Relaxed structures from a DFT study of interstitial H in amorphous In-Ga-Zn oxide (In:Ga:Zn = 2:1:2)

They can include metastable forms and reference structures, such as a clean host or a free molecule. Learned potentials proposed many of the starting structures, and made any amorphous part.

A periodic cell (Ga14HIn28O91Zn28, charge -1), relaxed in r2SCAN:
162
Lattice="12.6937 0 0 0 12.6937 0 0 0 12.6937" pbc="T T T"
Zn 12.171 4.344 0.077
O 10.029 0.271 0.17
In 10.361 9.048 0.265
Zn 6.766 9.961 0.258
O 6.892 8.109 0.428
O 8.771 10.508 0.425
O 3.894 6.462 0.528
Ga 5.69 6.682 0.573
O 0.378 12.56 0.587
O 2.772 1.769 1.191
In 2.728 4.813 1.168
Ga 4.611 2.067 1.325
O 2.381 9.004 1.309
In 1.07 10.63 1.256
O 5.814 11.301 1.336
In 8.585 6.027 1.393
In 11.555 1.133 1.455
O 4.636 3.884 1.519
Ga 9.082 11.961 1.556
In 8.097 2.843 1.722
In 12.221 7.191 1.716
O 11.954 9.655 1.748
O 11.835 5.008 1.828
O 9.985 7.622 1.838
O 7.942 0.745 2.045
O 1.58 6.501 2.1
O 6.324 6.213 2.248
In 4.048 10.67 2.289
O 10.103 2.542 2.425
O 5.176 1.037 2.725
O 10.578 12.197 2.719
Ga 2.827 7.809 2.756
H 7.884 8.501 2.791
O 4.507 8.741 2.772
Ga 6.495 12.314 2.825
O 2.211 11.448 2.869
O 2.143 3.844 2.987
In 1.949 1.761 3.07
Ga 10.749 4.167 3.087
O 8.066 11.267 3.116
O 12.651 1.527 3.183
O 7.128 3.625 3.283
O 9.349 5.345 3.346
In 5.264 4.688 3.409
Zn 11.375 10.478 3.429
O 7.73 8.357 3.738
In 0.913 5.294 3.756
O 3.78 6.395 3.833
O 12.169 6.986 3.813
Zn 10.149 7.212 3.888
In 5.761 7.595 3.926
In 9.274 0.657 3.985
O 5.178 11.493 4.056
O 1.946 8.543 4.34
O 10.386 9.093 4.527
O 11.955 4.091 4.551
Zn 1.888 10.648 4.638
In 8.619 10.075 4.712
In 4.745 0.856 4.803
O 7.285 0.912 4.798
O 4.937 3.06 4.84
O 2.673 1.139 4.926
Zn 12.03 2.095 4.926
Zn 6.918 2.829 5.006
Zn 8.229 5.393 5.04
O 6.359 5.878 5.049
Zn 12.635 8.517 4.994
O 12.611 10.597 4.983
O 10.116 2.096 5.177
O 9.614 11.931 5.605
O 9.898 6.186 5.721
O 1.271 5.671 5.79
In 3.01 7.307 5.755
O 4.973 8.314 5.887
In 5.055 10.497 6.14
O 7.196 10.494 6.12
O 3.019 10.845 6.164
O 0.041 0.909 6.305
O 7.949 3.814 6.332
In 11.851 5.436 6.31
Ga 1.784 1.447 6.52
Zn 4.241 3.771 6.485
In 11.555 11.68 6.542
O 11.985 7.605 6.602
O 5.374 12.65 6.617
In 7.588 12.596 6.597
Ga 9.519 2.889 6.672
Zn 5.921 6.753 6.832
O 3.767 5.628 6.854
O 2.257 3.182 7.088
O 7.822 7.731 7.139
In 9.964 7.736 7.11
O 10.86 3.88 7.428
Ga 2.083 5.033 7.487
O 2.07 8.191 7.469
O 5.213 2.597 7.655
Zn 2.138 10.227 7.739
O 8.576 1.674 7.771
O 9.937 9.686 7.819
O 0.265 10.804 8.039
O 2.376 0.724 8.136
Zn 4.415 0.816 8.084
In 7.799 9.655 8.071
Zn 0.354 7.649 8.18
In 6.953 3.457 8.332
O 6.359 5.519 8.295
O 0.529 5.662 8.345
O 8.165 11.835 8.446
O 5.888 10.573 8.527
O 11.054 12.44 8.52
Zn 0.62 12.558 8.772
Zn 7.907 6.587 8.863
Ga 9.517 0.601 9.014
O 9.932 6.488 8.965
Zn 2.299 2.659 9.184
Zn 11.268 10.161 9.178
O 2.919 4.689 9.343
O 4.592 7.422 9.255
Zn 2.795 7.992 9.272
In 10.425 4.31 9.414
O 3.101 9.984 9.426
O 5.472 0.609 9.716
O 8.374 4.246 9.668
O 12.021 8.295 9.689
Ga 6.768 12.007 9.713
O 0.497 3.211 9.759
In 4.849 5.478 9.814
O 7.284 8.384 9.753
In 5.29 9.244 10.022
O 10.441 2.128 10.052
O 5.754 3.562 10.327
In 1.115 5.223 10.418
O 8.43 0.323 10.563
O 0.456 0.452 10.62
Ga 10.88 7.064 10.592
Ga 12.19 2.062 10.714
O 3.129 1.952 10.804
Ga 4.962 2.005 10.839
O 11.552 5.295 10.92
O 1.909 7.25 10.85
O 10.835 10.544 11.118
Zn 0.534 8.588 11.242
Zn 2.923 10.519 11.242
O 6.442 11.033 11.256
Zn 7.336 4.33 11.38
Zn 7.64 7.511 11.424
O 9.499 7.767 11.536
Zn 9.258 11.568 11.495
O 6.266 5.972 11.552
Zn 12.27 11.686 11.64
Zn 9.315 1.733 11.705
O 1.022 10.328 11.795
O 4.36 9.236 11.864
In 2.042 0.802 12.189
Zn 5.225 12.175 12.33
O 8.254 3.073 12.432
O 1.37 4.563 12.364
O 11.983 7.675 12.401
Zn 3.028 7.958 12.405
O 5.463 1.425 12.521
O 11.899 2.451 12.492
O 3.314 11.886 12.537

A periodic cell (Ga14HIn28O91Zn28, charge -1), relaxed in HSE06:
162
Lattice="12.6937 0 0 0 12.6937 0 0 0 12.6937" pbc="T T T"
Zn 12.185 4.328 0.051
O 10.033 0.29 0.181
In 10.382 9.062 0.267
Zn 6.792 9.986 0.287
O 3.911 6.41 0.44
O 6.848 8.129 0.424
O 8.791 10.523 0.461
Ga 5.699 6.662 0.56
O 0.392 12.549 0.593
O 2.782 1.727 1.231
In 2.725 4.835 1.166
In 1.099 10.608 1.234
In 8.663 6.023 1.333
O 2.307 8.925 1.288
In 11.57 1.14 1.442
Ga 4.61 2.062 1.35
O 5.828 11.32 1.374
O 4.6 3.872 1.557
Ga 9.102 11.987 1.569
In 8.144 2.85 1.739
In 12.232 7.197 1.704
O 11.963 9.688 1.735
O 11.809 5.046 1.77
O 10.003 7.64 1.828
O 7.972 0.763 2.075
O 1.577 6.487 2.111
O 6.27 6.223 2.253
O 10.149 2.586 2.377
In 4.098 10.702 2.365
O 10.589 12.226 2.728
O 5.195 1.045 2.752
Ga 2.788 7.827 2.773
H 7.87 8.492 2.805
O 4.459 8.761 2.794
O 2.23 11.381 2.857
Ga 6.527 12.348 2.856
O 2.108 3.869 2.97
Ga 10.767 4.204 3.048
In 1.945 1.815 3.086
O 12.666 1.526 3.162
O 8.096 11.302 3.156
O 7.141 3.625 3.274
O 9.359 5.36 3.326
In 5.283 4.688 3.403
Zn 11.383 10.498 3.422
O 7.681 8.396 3.746
In 0.925 5.323 3.773
O 3.757 6.41 3.84
O 12.167 6.991 3.797
Zn 10.15 7.221 3.873
In 5.733 7.589 3.903
In 9.278 0.608 4.023
O 5.203 11.511 4.077
O 1.912 8.523 4.364
O 11.953 4.114 4.519
O 10.378 9.107 4.49
Zn 1.869 10.614 4.634
In 8.622 10.071 4.728
In 4.739 0.867 4.814
O 7.294 0.897 4.809
O 4.941 3.065 4.835
O 2.675 1.169 4.925
Zn 12.012 2.115 4.879
Zn 6.921 2.816 4.992
Zn 8.223 5.375 5.003
O 6.351 5.879 5.03
Zn 12.584 8.519 5.009
O 12.598 10.611 4.999
O 10.103 2.099 5.148
O 9.639 11.919 5.634
O 9.875 6.198 5.714
O 1.233 5.66 5.801
In 3.016 7.313 5.755
O 4.968 8.317 5.87
In 5.067 10.494 6.121
O 7.198 10.493 6.127
O 3.04 10.814 6.135
O 0.045 0.956 6.278
O 7.95 3.802 6.324
In 11.821 5.437 6.279
Ga 1.785 1.475 6.524
Zn 4.24 3.777 6.484
O 11.941 7.585 6.61
In 11.611 11.757 6.553
O 5.379 12.646 6.606
In 7.588 12.585 6.603
Ga 9.518 2.878 6.658
O 3.741 5.632 6.84
Zn 5.942 6.75 6.807
O 2.266 3.194 7.093
In 9.928 7.695 7.149
O 7.787 7.732 7.152
O 10.839 3.898 7.414
Ga 2.071 5.041 7.487
O 2.056 8.157 7.47
O 5.239 2.605 7.639
O 8.602 1.644 7.742
Zn 2.152 10.174 7.696
O 9.876 9.619 7.861
O 0.305 10.839 8.021
O 2.425 0.744 8.115
Zn 4.46 0.825 8.085
In 7.773 9.652 8.081
Zn 0.327 7.629 8.178
In 6.952 3.471 8.322
O 6.35 5.514 8.304
O 0.534 5.658 8.36
O 8.124 11.833 8.451
O 10.996 12.344 8.528
O 5.881 10.56 8.554
Zn 0.846 12.469 8.843
Zn 7.857 6.624 8.879
Ga 9.505 0.572 9.003
O 9.877 6.465 8.987
Zn 2.32 2.692 9.207
Zn 11.213 10.21 9.163
O 2.929 4.702 9.35
O 4.593 7.41 9.287
Zn 2.804 7.99 9.274
In 10.41 4.302 9.404
O 3.091 9.986 9.402
O 5.482 0.617 9.733
O 8.377 4.154 9.668
O 11.982 8.304 9.673
Ga 6.754 11.996 9.732
O 0.511 3.213 9.763
In 4.855 5.475 9.835
O 7.27 8.393 9.774
O 10.463 2.109 10.036
In 5.283 9.232 10.033
O 5.732 3.561 10.333
In 1.119 5.228 10.415
O 8.444 0.308 10.559
O 0.486 0.441 10.617
Ga 10.861 7.067 10.585
Ga 12.208 2.045 10.688
O 3.127 1.942 10.821
O 1.879 7.254 10.829
Ga 4.957 2.003 10.859
O 11.537 5.296 10.891
O 10.841 10.551 11.14
Zn 0.504 8.59 11.218
Zn 2.917 10.511 11.227
O 6.443 11.042 11.283
Zn 7.338 4.301 11.377
O 6.301 5.964 11.546
Zn 7.646 7.537 11.454
O 9.506 7.79 11.545
Zn 9.272 11.577 11.522
Zn 12.287 11.683 11.65
Zn 9.312 1.735 11.68
O 4.325 9.23 11.839
O 1.026 10.319 11.784
In 2.046 0.805 12.216
O 8.234 3.041 12.45
O 1.382 4.577 12.356
O 11.98 7.681 12.406
Zn 3.018 7.931 12.4
Zn 5.218 12.173 12.357
O 5.446 1.429 12.54
O 11.952 2.429 12.472
O 3.309 11.894 12.503
